Relaxed structures: Im-3m Ta(100) on R3m GeTe(11-20)

9 cells of Ta(100) on 4 of GeTe(11-20), with [01-2] along [1-102]; the film is strained by +3.5% and +2.6% in the plane and −4.1% along its normal. The learned potential PET-MAD placed the film on the substrate, for up to three pairs of terminations. DFT then relaxed up to 6 Å on each side of the interface, with the rest of the substrate held and the rest of the film rigid, and the same atoms of each slab alone.

The interface (Ge44Ta63Te44), relaxed in r2SCAN+rVV10:
151
Lattice="4.6005 6.0019 0 -12.6775 6.0019 0 0 0 46.08" pbc="T T F"
Te -4.534 2.761 6.837
Te -0.215 2.761 6.837
Te -8.573 8.762 6.837
Te -4.253 8.762 6.837
Ge -8.658 6.07 7.107
Ge -4.338 6.07 7.107
Ge -0.019 6.07 7.107
Ge 4.301 6.07 7.107
Ge -2.24 2.937 8.718
Ge 2.08 2.937 8.718
Ge -6.278 8.939 8.718
Ge -1.959 8.939 8.718
Te -10.875 5.783 8.911
Te -6.555 5.783 8.911
Te -2.236 5.783 8.911
Te 2.084 5.783 8.911
Te -4.497 2.794 11.104
Te -0.178 2.795 11.104
Te -8.536 8.796 11.104
Te -4.216 8.796 11.104
Ge -0.087 0.078 11.183
Ge -8.445 6.08 11.183
Ge -4.125 6.08 11.183
Ge 0.194 6.08 11.183
Ge -2.038 2.988 13.167
Ge 2.281 2.988 13.167
Te -10.825 5.795 13.167
Te -6.506 5.795 13.167
Te -2.186 5.795 13.167
Te 2.133 5.795 13.167
Ge -6.077 8.99 13.167
Ge -1.757 8.99 13.167
Te -4.487 2.794 15.256
Te -0.167 2.794 15.256
Ge -8.377 5.989 15.256
Ge -4.057 5.989 15.256
Ge 0.262 5.989 15.256
Ge 4.582 5.989 15.256
Te -8.525 8.796 15.256
Te -4.206 8.796 15.256
Ge -2.038 2.988 17.344
Ge 2.281 2.988 17.344
Te -10.825 5.795 17.344
Te -6.506 5.795 17.344
Te -2.186 5.795 17.344
Te 2.133 5.795 17.344
Ge -6.077 8.99 17.344
Ge -1.757 8.99 17.344
Te -4.487 2.794 19.432
Te -0.167 2.794 19.432
Ge -8.377 5.989 19.432
Ge -4.057 5.989 19.432
Ge 0.262 5.989 19.432
Ge 4.582 5.989 19.432
Te -8.525 8.796 19.432
Te -4.206 8.796 19.432
Ge -2.038 2.988 21.521
Ge 2.281 2.988 21.521
Te -10.825 5.795 21.521
Te -6.506 5.795 21.521
Te -2.186 5.795 21.521
Te 2.133 5.795 21.521
Ge -6.077 8.99 21.521
Ge -1.757 8.99 21.521
Te -4.504 2.792 23.617
Ge 0.213 5.965 23.618
Te -8.479 8.811 23.634
Ge -0.073 0.069 23.718
Te -0.139 2.858 23.659
Te -4.248 8.763 23.706
Ge -8.443 5.95 23.765
Ge -4.207 5.834 24.055
Ge 1.996 3.265 25.443
Ge -1.986 8.984 25.39
Te 2.194 5.926 25.511
Ge -6.332 9.194 25.477
Te -6.512 5.744 25.739
Te -10.823 5.875 25.656
Te -2.146 5.666 25.931
Ge -0.156 3.26 27.062
Te -3.213 2.174 28.386
Te -5.29 9.326 28.403
Te -8.665 10.074 28.367
Te -1.94 8.888 28.462
Ge -2.682 5.522 28.641
Ge 0.108 1.422 28.731
Ge 0.714 4.842 28.758
Ge -9.217 6.763 28.751
Ta 2.058 2.763 29.903
Ta -1.261 3.501 29.924
Ta -11.22 5.445 29.861
Ta 2.715 6.133 29.882
Ta -0.634 6.805 29.899
Ta -7.267 8.038 29.935
Ta -4.574 4.222 29.964
Ta -7.893 4.847 29.953
Ta -3.969 7.425 29.975
Ta 0.093 1.463 31.514
Ta -3.237 2.132 31.467
Ta 0.736 4.791 31.519
Ta -2.574 5.474 31.531
Ta -5.932 6.131 31.505
Ta -1.963 8.807 31.495
Ta -5.302 9.461 31.481
Ta -8.616 10.118 31.457
Ta -9.284 6.794 31.554
Ta 2.076 2.809 33.102
Ta -1.246 3.45 33.089
Ta -4.573 4.12 33.077
Ta -7.921 4.79 33.089
Ta -11.259 5.446 33.095
Ta 2.724 6.123 33.083
Ta -0.602 6.806 33.092
Ta -3.946 7.471 33.085
Ta -7.285 8.146 33.085
Ta 0.093 1.46 34.671
Ta -3.235 2.127 34.671
Ta 0.729 4.795 34.671
Ta -2.599 5.462 34.671
Ta -5.927 6.128 34.671
Ta -9.256 6.795 34.671
Ta -1.963 8.796 34.671
Ta -5.291 9.463 34.671
Ta -8.62 10.13 34.671
Ta 2.075 2.792 36.279
Ta -1.254 3.459 36.279
Ta -4.582 4.126 36.279
Ta -7.91 4.793 36.279
Ta -11.239 5.46 36.279
Ta 2.711 6.127 36.279
Ta -0.618 6.794 36.279
Ta -3.946 7.461 36.279
Ta -7.274 8.127 36.279
Ta 0.089 1.456 37.912
Ta -3.24 2.123 37.912
Ta 0.725 4.791 37.912
Ta -2.604 5.458 37.912
Ta -5.932 6.125 37.912
Ta -9.261 6.791 37.912
Ta -1.968 8.792 37.912
Ta -5.296 9.459 37.912
Ta -8.624 10.126 37.912
Ta 2.07 2.79 39.271
Ta -1.258 3.457 39.271
Ta -4.587 4.124 39.271
Ta -7.915 4.79 39.271
Ta -11.244 5.457 39.271
Ta 2.706 6.124 39.271
Ta -0.622 6.791 39.271
Ta -3.951 7.458 39.271
Ta -7.279 8.125 39.271

The strained slab of Im-3m Ta(100) alone (Ta63), relaxed in r2SCAN+rVV10:
63
Lattice="4.6005 6.0019 0 -12.6775 6.0019 0 0 0 22.4" pbc="T T F"
Ta 2.082 2.804 6.58
Ta -1.247 3.47 6.58
Ta -4.575 4.137 6.579
Ta -7.904 4.804 6.58
Ta -11.232 5.471 6.579
Ta 2.718 6.138 6.579
Ta -0.611 6.806 6.579
Ta -3.938 7.472 6.579
Ta -7.268 8.14 6.58
Ta 0.1 1.47 7.938
Ta -3.229 2.137 7.938
Ta 0.736 4.805 7.937
Ta -2.592 5.472 7.938
Ta -5.921 6.139 7.937
Ta -9.249 6.805 7.937
Ta -1.956 8.806 7.938
Ta -5.285 9.473 7.938
Ta -8.614 10.14 7.938
Ta 2.083 2.804 9.558
Ta -1.246 3.472 9.558
Ta -4.574 4.139 9.558
Ta -7.902 4.806 9.558
Ta -11.231 5.472 9.558
Ta 2.719 6.139 9.558
Ta -0.609 6.806 9.558
Ta -3.938 7.473 9.558
Ta -7.266 8.139 9.558
Ta 0.101 1.471 11.197
Ta -3.228 2.138 11.197
Ta 0.737 4.805 11.197
Ta -2.591 5.472 11.197
Ta -5.92 6.139 11.197
Ta -9.248 6.806 11.197
Ta -1.955 8.806 11.197
Ta -5.284 9.473 11.197
Ta -8.612 10.14 11.197
Ta 2.082 2.803 12.805
Ta -1.246 3.47 12.805
Ta -4.574 4.137 12.805
Ta -7.903 4.804 12.805
Ta -11.231 5.47 12.805
Ta 2.718 6.137 12.805
Ta -0.61 6.804 12.805
Ta -3.938 7.471 12.805
Ta -7.267 8.138 12.805
Ta 0.096 1.467 14.438
Ta -3.232 2.134 14.438
Ta 0.732 4.801 14.438
Ta -2.596 5.468 14.438
Ta -5.925 6.135 14.438
Ta -9.253 6.802 14.438
Ta -1.96 8.803 14.438
Ta -5.288 9.47 14.438
Ta -8.617 10.136 14.438
Ta 2.078 2.8 15.797
Ta -1.251 3.467 15.797
Ta -4.579 4.134 15.797
Ta -7.908 4.801 15.797
Ta -11.236 5.468 15.797
Ta 2.714 6.135 15.797
Ta -0.615 6.802 15.797
Ta -3.943 7.468 15.797
Ta -7.271 8.135 15.797
